Relaxed crystal structures

BiSI (P4/mmm), relaxed in r2SCAN+D4:
{"group": "P4/mmm", "cell": {"a": 3.986, "c": 6.09}, "sites": [["Bi", "1a", 0, 0, 0], ["S", "1c", 0.5, 0.5, 0], ["I", "1b", 0, 0, 0.5]]}

Bi4SI2 (C2/m), relaxed in r2SCAN+D4:
{"group": "C2/m", "cell": {"a": 15.099, "b": 4.227, "c": 11.371, "beta": 134.9}, "sites": [["Bi", "4i", 0.1693, 0, 0.8693], ["Bi", "4i", 0.3283, 0, 0.7921], ["S", "2a", 0, 0, 0], ["I", "4i", 0.6409, 0, 0.5205]]}

Bi2Sb2SI2 (C2/m), relaxed in r2SCAN+D4:
{"group": "C2/m", "cell": {"a": 15.185, "b": 4.153, "c": 10.876, "beta": 132.89}, "sites": [["Bi", "4i", 0.4633, 0, 0.7918], ["Sb", "4i", 0.3014, 0, 0.1223], ["S", "2a", 0, 0, 0], ["I", "4i", 0.1194, 0, 0.4805]]}

Bi4HgS2I2 (C2/m), relaxed in r2SCAN+D4:
{"group": "C2/m", "cell": {"a": 14.844, "b": 4.252, "c": 10.436, "beta": 105.43}, "sites": [["Hg", "2a", 0, 0, 0], ["Bi", "4i", 0.1813, 0, 0.5164], ["Bi", "4i", 0.2524, 0, 0.8206], ["S", "4i", 0.8689, 0, 0.8124], ["I", "4i", 0.5834, 0, 0.7857]]}
